Relaxed crystal structures

NbOs3 (Pm-3m), relaxed in r2SCAN:
{"group": "Pm-3m", "cell": {"a": 3.906}, "sites": [["Nb", "1a", 0, 0, 0], ["Os", "3c", 0, 0.5, 0.5]]}

ReTc3 (Pm-3m), relaxed in r2SCAN:
{"group": "Pm-3m", "cell": {"a": 3.862}, "sites": [["Re", "1a", 0, 0, 0], ["Tc", "3c", 0, 0.5, 0.5]]}

MoTc3 (Pm-3m), relaxed in r2SCAN:
{"group": "Pm-3m", "cell": {"a": 3.883}, "sites": [["Mo", "1a", 0, 0, 0], ["Tc", "3c", 0, 0.5, 0.5]]}

Tc3Ru (Pm-3m), relaxed in r2SCAN:
{"group": "Pm-3m", "cell": {"a": 3.832}, "sites": [["Ru", "1a", 0, 0, 0], ["Tc", "3c", 0, 0.5, 0.5]]}

Ti3Hg (Pm-3m), relaxed in r2SCAN:
{"group": "Pm-3m", "cell": {"a": 4.16}, "sites": [["Hg", "1a", 0, 0, 0], ["Ti", "3c", 0, 0.5, 0.5]]}

Re3Tc (Pm-3m), relaxed in r2SCAN:
{"group": "Pm-3m", "cell": {"a": 3.883}, "sites": [["Tc", "1a", 0, 0, 0], ["Re", "3c", 0, 0.5, 0.5]]}

Tc3Mn (Pm-3m), relaxed in r2SCAN:
{"group": "Pm-3m", "cell": {"a": 3.813}, "sites": [["Mn", "1a", 0, 0, 0], ["Tc", "3c", 0, 0.5, 0.5]]}

ReTc3 (P-6m2), relaxed in r2SCAN:
{"group": "P-6m2", "cell": {"a": 2.742, "c": 8.806}, "sites": [["Re", "1a", 0, 0, 0], ["Tc", "1b", 0, 0, 0.5], ["Tc", "2h", "1/3", "2/3", 0.2517]]}

Tc (P63/mmc), no spin, relaxed in r2SCAN:
{"group": "P6_3/mmc", "cell": {"a": 2.736, "c": 8.769}, "sites": [["Tc", "2a", 0, 0, 0], ["Tc", "2c", "1/3", "2/3", 0.25]]}
